Relaxed structures: Pnma Ca3AsN(110) on Fd-3m Si(111)

1 cell of Ca3AsN(110) on 6 of Si(111), with [001] along [1-21]; the film is strained by −0.7% and −0.8% in the plane and +0.5% along its normal. The learned potential PET-MAD placed the film on the substrate, for up to three pairs of terminations. DFT then relaxed up to 6 Å on each side of the interface, with the rest of the substrate held and the rest of the film rigid, and the same atoms of each slab alone.

The interface (18 As, 54 Ca, 6 H, 18 N and 96 Si atoms), relaxed in r2SCAN+rVV10:
192
Lattice="0 6.6516 0 -11.5209 0 0 0 0 64" pbc="T T F"
H -11.509 0.006 6.693
H -7.669 0.006 6.693
H -3.829 0.006 6.693
H -9.589 3.332 6.693
H -5.749 3.332 6.693
H -1.909 3.332 6.693
Si -11.512 0.004 8.187
Si -7.672 0.004 8.187
Si -3.832 0.004 8.187
Si -9.592 3.33 8.187
Si -5.752 3.33 8.187
Si -1.911 3.33 8.187
Si -9.593 1.111 8.943
Si -5.753 1.111 8.943
Si -1.913 1.111 8.943
Si -11.513 4.437 8.943
Si -7.673 4.437 8.943
Si -3.833 4.437 8.943
Si -9.591 1.112 11.292
Si -5.751 1.112 11.292
Si -1.911 1.112 11.292
Si -11.512 4.438 11.292
Si -7.671 4.438 11.292
Si -3.831 4.438 11.292
Si -11.511 2.22 12.072
Si -7.671 2.22 12.072
Si -3.831 2.22 12.072
Si -9.591 5.546 12.072
Si -5.751 5.546 12.072
Si -1.911 5.546 12.072
Si -7.681 2.217 14.418
Si -3.84 2.217 14.418
Si 0 2.217 14.418
Si -9.601 5.543 14.418
Si -5.76 5.543 14.418
Si -1.92 5.543 14.418
Si -7.681 0 15.202
Si -3.84 0 15.202
Si 0 0 15.202
Si -9.601 3.326 15.202
Si -5.76 3.326 15.202
Si -1.92 3.326 15.202
Si -7.681 0 17.554
Si -3.84 0 17.554
Si 0 0 17.554
Si -9.601 3.326 17.554
Si -5.76 3.326 17.554
Si -1.92 3.326 17.554
Si -9.601 1.109 18.338
Si -5.76 1.109 18.338
Si -1.92 1.109 18.338
Si -7.681 4.434 18.338
Si -3.84 4.434 18.338
Si 0 4.434 18.338
Si -9.601 1.109 20.69
Si -5.76 1.109 20.69
Si -1.92 1.109 20.69
Si -7.681 4.434 20.69
Si -3.84 4.434 20.69
Si 0 4.434 20.69
Si -7.681 2.217 21.474
Si -3.84 2.217 21.474
Si 0 2.217 21.474
Si -9.601 5.543 21.474
Si -5.76 5.543 21.474
Si -1.92 5.543 21.474
Si -7.681 2.217 23.825
Si -3.84 2.217 23.825
Si 0 2.217 23.825
Si -9.601 5.543 23.825
Si -5.76 5.543 23.825
Si -1.92 5.543 23.825
Si -7.681 0 24.609
Si -3.84 0 24.609
Si 0 0 24.609
Si -9.601 3.326 24.609
Si -5.76 3.326 24.609
Si -1.92 3.326 24.609
Si -11.518 0.016 26.954
Si -9.579 3.327 26.968
Si -5.768 3.299 26.983
Si -1.936 3.331 26.96
Si -7.674 6.649 26.98
Si -3.844 6.643 26.976
Si -9.598 1.109 27.749
Si -1.925 1.121 27.73
Si -11.514 4.442 27.669
Si -5.751 1.089 27.799
Si -7.672 4.437 27.784
Si -3.859 4.414 27.765
Si -0.019 4.446 30.003
Si -1.891 1.12 30.093
Si -9.553 1.159 30.115
Si -3.921 4.477 30.147
Si -5.785 0.992 30.188
Si -7.548 4.394 30.171
Si -9.55 5.534 30.619
Si -3.868 2.187 30.739
Si -1.935 5.558 30.802
Si -11.503 2.268 30.903
Si -7.626 2.167 30.975
Si -5.742 5.525 31.273
Ca -11.492 6.074 32.976
Ca -8.726 3.852 33.13
Ca -2.828 3.928 33.091
As -0.031 2.528 33.219
N -3.887 2.418 34.282
N -9.671 5.618 34.276
Ca -5.219 0.675 34.454
Ca -10.14 1.032 35.38
Ca -2 1.868 35.492
As -2 5.537 35.607
As -7.652 2.565 35.699
Ca -10.89 4.234 35.679
Ca -4.82 3.826 35.805
Ca -7.852 5.562 35.778
N -5.767 5.795 36.737
N -0.004 2.307 36.868
Ca -6.58 1.014 37.949
Ca -3.76 6.031 38.045
Ca -0.617 0.46 38.162
Ca -9.578 2.593 38.271
Ca -1.242 3.797 38.3
As -9.533 5.697 38.27
As -3.888 2.469 38.424
Ca -6.668 4.27 38.488
N -7.645 2.405 39.599
N -1.887 5.732 39.597
Ca -8.626 0.543 40.71
Ca -2.594 0.94 40.906
Ca -5.703 2.179 40.946
As -11.427 2.391 40.897
Ca -3.089 4.267 41.039
Ca -11.496 5.501 40.994
As -5.773 5.724 41.044
Ca -8.578 3.87 41.235
N -3.796 2.406 42.347
N -9.56 5.731 42.347
Ca -10.537 0.944 43.459
As -1.823 5.738 43.646
Ca -4.505 0.548 43.656
Ca -1.886 2.63 43.744
Ca -7.616 5.96 43.696
As -7.684 2.42 43.794
Ca -4.998 3.875 43.785
Ca -10.489 4.27 43.985
N -11.466 2.405 45.096
N -5.709 5.732 45.095
Ca -0.926 0.543 46.208
Ca -6.416 0.94 46.404
Ca -9.524 2.179 46.444
As -3.728 2.391 46.394
Ca -6.91 4.267 46.536
Ca -3.797 5.501 46.492
As -9.594 5.724 46.541
Ca -0.879 3.87 46.732
N -7.618 2.406 47.844
N -1.861 5.731 47.845
Ca -2.837 0.944 48.956
As -5.645 5.738 49.143
Ca -8.326 0.548 49.154
Ca -5.707 2.63 49.241
Ca -11.438 5.96 49.193
As -11.506 2.42 49.291
Ca -8.82 3.875 49.282
Ca -2.79 4.27 49.483
N -3.767 2.405 50.594
N -9.53 5.732 50.593
Ca -4.748 0.543 51.705
Ca -10.238 0.94 51.901
Ca -1.85 2.18 51.944
As -7.549 2.391 51.892
As -1.869 5.74 51.945
Ca -10.785 4.265 51.983
Ca -7.648 5.482 52.106
Ca -4.793 3.816 52.219
N -11.444 2.453 53.276
N -5.648 5.665 53.428
Ca -6.612 1.002 54.435
As -3.779 2.264 54.544
Ca -3.554 5.885 54.468
Ca -0.453 0.537 54.558
Ca -9.506 2.828 54.673
As -9.335 5.856 54.726
Ca -1.241 3.745 54.821
Ca -6.536 4.231 55.253
N -7.599 2.406 55.873
N -1.735 5.837 56.011
Ca -2.502 1.046 57.017
Ca -8.677 1.252 57.246
As -11.411 2.263 57.16
Ca -11.445 5.335 57.207

The strained slab of Pnma Ca3AsN(110) alone (18 As, 54 Ca and 18 N atoms), relaxed in r2SCAN+rVV10:
90
Lattice="0 6.6516 0 -11.5209 0 0 0 0 38.4" pbc="T T F"
As 0.001 2.534 7.098
Ca -2.703 3.611 7.07
Ca -11.49 6.11 7.086
Ca -8.92 3.727 7.272
N -9.665 5.604 8.267
N -3.799 2.424 8.409
Ca -4.883 0.592 9.037
Ca -10.151 1.058 9.463
As -2.062 5.609 9.538
Ca -1.889 1.964 9.598
As -7.616 2.545 9.72
Ca -10.948 4.268 9.745
Ca -7.843 5.566 9.817
Ca -4.76 3.812 9.895
N -5.741 5.801 10.829
N -11.491 2.35 10.987
Ca -6.616 0.998 12.069
Ca -3.751 6.005 12.201
Ca -0.592 0.504 12.289
As -9.514 5.731 12.309
Ca -9.559 2.637 12.355
Ca -1.21 3.793 12.442
As -3.868 2.446 12.477
Ca -6.652 4.279 12.573
N -7.629 2.413 13.684
N -1.872 5.741 13.683
Ca -8.61 0.551 14.796
Ca -2.579 0.948 14.992
Ca -5.688 2.187 15.032
As -11.411 2.4 14.982
Ca -3.074 4.276 15.125
Ca -11.481 5.51 15.08
As -5.757 5.733 15.13
Ca -8.563 3.879 15.32
N -3.781 2.415 16.433
N -9.544 5.74 16.433
Ca -10.521 0.952 17.545
Ca -4.489 0.557 17.742
As -1.808 5.747 17.731
Ca -1.87 2.639 17.83
Ca -7.601 5.969 17.781
As -7.669 2.429 17.879
Ca -4.983 3.884 17.87
Ca -10.474 4.279 18.071
N -11.451 2.413 19.182
N -5.694 5.741 19.181
Ca -0.911 0.551 20.293
Ca -6.401 0.948 20.489
Ca -9.509 2.187 20.53
As -3.712 2.4 20.48
Ca -6.895 4.276 20.622
Ca -3.782 5.51 20.577
As -9.579 5.733 20.627
Ca -0.864 3.879 20.818
N -7.603 2.415 21.93
N -1.845 5.74 21.931
Ca -2.822 0.952 23.042
Ca -8.311 0.557 23.239
As -5.63 5.747 23.229
Ca -5.692 2.639 23.327
Ca -11.422 5.969 23.279
As -11.49 2.429 23.377
Ca -8.804 3.884 23.368
Ca -2.775 4.279 23.568
N -3.752 2.413 24.679
N -9.515 5.741 24.678
Ca -4.733 0.551 25.791
Ca -10.222 0.948 25.987
Ca -1.834 2.189 26.029
As -7.534 2.4 25.977
As -1.853 5.749 26.03
Ca -10.77 4.274 26.068
Ca -7.633 5.491 26.191
Ca -4.778 3.825 26.305
N -11.428 2.462 27.362
N -5.633 5.674 27.514
Ca -6.596 1.01 28.52
Ca -0.438 0.546 28.644
As -3.764 2.273 28.63
Ca -3.539 5.894 28.554
Ca -9.491 2.836 28.758
As -9.319 5.864 28.811
Ca -1.225 3.754 28.906
Ca -6.521 4.24 29.339
N -7.584 2.415 29.958
N -1.72 5.845 30.096
Ca -2.486 1.055 31.103
As -11.395 2.271 31.246
Ca -8.661 1.26 31.332
Ca -11.429 5.343 31.293

The interface (18 As, 54 Ca, 6 H, 18 N and 96 Si atoms), relaxed in r2SCAN+rVV10:
192
Lattice="0 6.6516 0 -11.5209 0 0 0 0 64.8" pbc="T T F"
H -11.509 0.006 6.895
H -7.669 0.006 6.895
H -3.829 0.006 6.895
H -9.589 3.332 6.895
H -5.749 3.332 6.895
H -1.909 3.332 6.895
Si -11.512 0.004 8.389
Si -7.672 0.004 8.389
Si -3.832 0.004 8.389
Si -9.592 3.33 8.389
Si -5.752 3.33 8.389
Si -1.911 3.33 8.389
Si -9.593 1.111 9.145
Si -5.753 1.111 9.145
Si -1.913 1.111 9.145
Si -11.513 4.437 9.145
Si -7.673 4.437 9.145
Si -3.833 4.437 9.145
Si -9.591 1.112 11.494
Si -5.751 1.112 11.494
Si -1.911 1.112 11.494
Si -11.512 4.438 11.494
Si -7.671 4.438 11.494
Si -3.831 4.438 11.494
Si -11.511 2.22 12.273
Si -7.671 2.22 12.273
Si -3.831 2.22 12.273
Si -9.591 5.546 12.273
Si -5.751 5.546 12.273
Si -1.911 5.546 12.273
Si -7.681 2.217 14.62
Si -3.84 2.217 14.62
Si 0 2.217 14.62
Si -9.601 5.543 14.62
Si -5.76 5.543 14.62
Si -1.92 5.543 14.62
Si -7.681 0 15.404
Si -3.84 0 15.404
Si 0 0 15.404
Si -9.601 3.326 15.404
Si -5.76 3.326 15.404
Si -1.92 3.326 15.404
Si -7.681 0 17.756
Si -3.84 0 17.756
Si 0 0 17.756
Si -9.601 3.326 17.756
Si -5.76 3.326 17.756
Si -1.92 3.326 17.756
Si -9.601 1.109 18.54
Si -5.76 1.109 18.54
Si -1.92 1.109 18.54
Si -7.681 4.434 18.54
Si -3.84 4.434 18.54
Si 0 4.434 18.54
Si -9.601 1.109 20.891
Si -5.76 1.109 20.891
Si -1.92 1.109 20.891
Si -7.681 4.434 20.891
Si -3.84 4.434 20.891
Si 0 4.434 20.891
Si -7.681 2.217 21.675
Si -3.84 2.217 21.675
Si 0 2.217 21.675
Si -9.601 5.543 21.675
Si -5.76 5.543 21.675
Si -1.92 5.543 21.675
Si -7.681 2.217 24.027
Si -3.84 2.217 24.027
Si 0 2.217 24.027
Si -9.601 5.543 24.027
Si -5.76 5.543 24.027
Si -1.92 5.543 24.027
Si -7.681 0 24.811
Si -3.84 0 24.811
Si 0 0 24.811
Si -9.601 3.326 24.811
Si -5.76 3.326 24.811
Si -1.92 3.326 24.811
Si -9.604 3.307 27.182
Si -5.774 3.321 27.181
Si -1.897 3.337 27.176
Si -11.503 6.641 27.154
Si -7.673 6.638 27.173
Si -3.841 6.638 27.157
Si -5.758 1.101 27.947
Si -1.907 1.094 27.881
Si -3.836 4.426 27.935
Si -9.588 1.088 27.964
Si -11.501 4.447 27.985
Si -7.699 4.418 27.985
Si -1.911 1.148 30.223
Si -9.691 0.999 30.347
Si -5.745 1.067 30.32
Si -3.925 4.438 30.294
Si -11.445 4.498 30.363
Si -7.786 4.503 30.377
Si -7.759 2.18 30.706
Si -1.925 5.546 30.897
Si -0.002 2.279 30.978
Si -3.812 2.206 31.116
Si -5.84 5.539 31.187
Si -9.63 5.558 31.486
Ca -6.367 3.238 33.175
Ca -0.782 0.72 33.305
Ca -3.761 5.584 33.346
As -3.628 2.03 33.426
N -1.725 5.55 34.385
N -7.408 1.879 34.516
Ca -8.196 6.473 34.725
Ca -11.256 4.91 35.477
Ca -2.669 3.6 35.681
Ca -5.528 1.587 35.781
As -5.439 5.139 35.833
As -11.42 1.98 35.893
Ca -2.386 0.273 36.043
Ca -8.547 3.064 36.016
N -9.321 5.219 36.801
N -3.585 1.913 37.122
Ca -10.288 0.412 38.062
Ca -7.369 5.477 38.189
Ca -4.758 3.47 38.425
As -1.621 5.227 38.436
Ca -4.321 0.141 38.508
Ca -1.663 2.193 38.504
As -7.439 1.945 38.601
Ca -10.287 3.78 38.67
N -11.264 1.915 39.781
N -5.507 5.242 39.78
Ca -0.724 0.052 40.893
Ca -6.214 0.45 41.089
Ca -9.322 1.689 41.129
As -3.525 1.901 41.08
Ca -6.708 3.777 41.222
Ca -3.595 5.011 41.177
As -9.392 5.234 41.227
Ca -0.677 3.38 41.417
N -7.416 1.916 42.529
N -1.658 5.241 42.53
Ca -2.635 0.454 43.642
Ca -8.124 0.058 43.839
As -5.443 5.248 43.828
Ca -5.505 2.14 43.927
Ca -11.236 5.47 43.878
As -11.303 1.93 43.976
Ca -8.618 3.385 43.968
Ca -2.588 3.78 44.168
N -3.565 1.915 45.279
N -9.328 5.242 45.278
Ca -4.546 0.052 46.39
Ca -10.036 0.45 46.586
Ca -1.623 1.689 46.627
As -7.347 1.901 46.577
Ca -10.53 3.777 46.719
Ca -7.417 5.011 46.674
As -1.693 5.234 46.724
Ca -4.499 3.38 46.915
N -11.238 1.916 48.027
N -5.48 5.241 48.028
Ca -6.457 0.454 49.139
Ca -0.425 0.058 49.336
As -9.265 5.248 49.326
Ca -9.327 2.14 49.424
Ca -3.536 5.47 49.376
As -3.604 1.93 49.474
Ca -0.918 3.385 49.465
Ca -6.41 3.78 49.665
N -7.387 1.915 50.776
N -1.629 5.242 50.775
Ca -8.368 0.052 51.888
Ca -2.336 0.45 52.084
Ca -5.455 1.656 52.084
As -11.169 1.901 52.075
Ca -2.791 3.734 52.096
As -5.546 5.241 52.136
Ca -11.28 5.098 52.3
Ca -8.373 3.398 52.465
N -3.52 1.907 53.403
N -9.324 5.288 53.722
Ca -4.565 3.602 54.568
Ca -10.023 0.806 54.692
As -7.186 1.853 54.695
As -1.756 5.312 54.693
Ca -1.618 2.063 54.844
Ca -4.417 0.306 54.93
Ca -7.248 5.449 54.896
Ca -10.595 4.128 55.433
N -11.182 2.101 56.112
N -5.408 4.904 56.276
Ca -6.131 2.99 57.212
Ca -3.442 5.076 57.298
As -3.437 1.878 57.371
Ca -0.65 1.469 57.849

The strained slab of Pnma Ca3AsN(110) alone (18 As, 54 Ca and 18 N atoms), relaxed in r2SCAN+rVV10:
90
Lattice="0 6.6516 0 -11.5209 0 0 0 0 38.4" pbc="T T F"
Ca -6.486 2.407 6.63
As -3.713 1.916 7.035
Ca -3.73 5.43 7.162
Ca -1.02 0.823 7.28
N -1.75 5.555 8.201
N -7.48 1.761 8.354
Ca -8.084 6.394 9.094
Ca -2.687 3.474 9.464
Ca -5.525 1.793 9.634
Ca -11.43 5.047 9.624
As -5.399 5.175 9.749
As -11.464 1.954 9.764
Ca -8.632 3.037 9.816
Ca -2.619 0.169 9.92
N -9.345 5.183 10.751
N -3.613 1.931 11.016
Ca -10.282 0.437 12.038
Ca -7.389 5.359 12.207
Ca -4.686 3.522 12.332
As -1.646 5.227 12.325
Ca -4.42 0.214 12.427
As -7.462 1.923 12.438
Ca -1.676 2.151 12.374
Ca -10.305 3.776 12.587
N -11.282 1.911 13.697
N -5.525 5.239 13.696
Ca -0.742 0.049 14.809
Ca -6.232 0.446 15.005
Ca -9.34 1.685 15.045
As -3.543 1.897 14.996
Ca -6.726 3.773 15.138
Ca -3.613 5.008 15.093
As -9.41 5.23 15.143
Ca -0.695 3.376 15.334
N -7.434 1.912 16.446
N -1.676 5.237 16.447
Ca -2.653 0.45 17.558
As -5.461 5.245 17.745
Ca -8.142 0.054 17.755
Ca -5.523 2.136 17.843
Ca -11.254 5.466 17.794
As -11.322 1.927 17.893
Ca -8.636 3.382 17.884
Ca -2.606 3.776 18.084
N -3.583 1.911 19.195
N -9.346 5.239 19.194
Ca -4.564 0.049 20.307
Ca -10.054 0.446 20.503
Ca -1.641 1.685 20.543
As -7.365 1.897 20.493
Ca -10.548 3.773 20.635
Ca -7.435 5.008 20.591
As -1.711 5.23 20.64
Ca -4.517 3.376 20.831
N -11.256 1.912 21.943
N -5.498 5.237 21.944
Ca -6.475 0.45 23.055
As -9.283 5.245 23.242
Ca -0.443 0.054 23.253
Ca -9.345 2.136 23.34
Ca -3.554 5.466 23.292
As -3.622 1.927 23.39
Ca -0.936 3.382 23.381
Ca -6.428 3.776 23.582
N -7.405 1.911 24.692
N -1.647 5.239 24.692
Ca -8.386 0.049 25.804
Ca -2.354 0.446 26
Ca -5.473 1.653 26
As -11.187 1.897 25.991
Ca -2.809 3.73 26.012
As -5.564 5.237 26.053
Ca -11.297 5.094 26.217
Ca -8.391 3.394 26.381
N -3.538 1.904 27.32
N -9.342 5.285 27.639
Ca -4.583 3.598 28.484
Ca -10.041 0.802 28.608
As -7.204 1.849 28.611
As -1.774 5.308 28.61
Ca -4.435 0.302 28.846
Ca -1.636 2.059 28.761
Ca -7.266 5.445 28.812
Ca -10.613 4.124 29.349
N -11.2 2.097 30.028
N -5.426 4.9 30.192
Ca -6.149 2.986 31.128
Ca -3.46 5.072 31.215
As -3.455 1.874 31.287
Ca -0.668 1.465 31.765
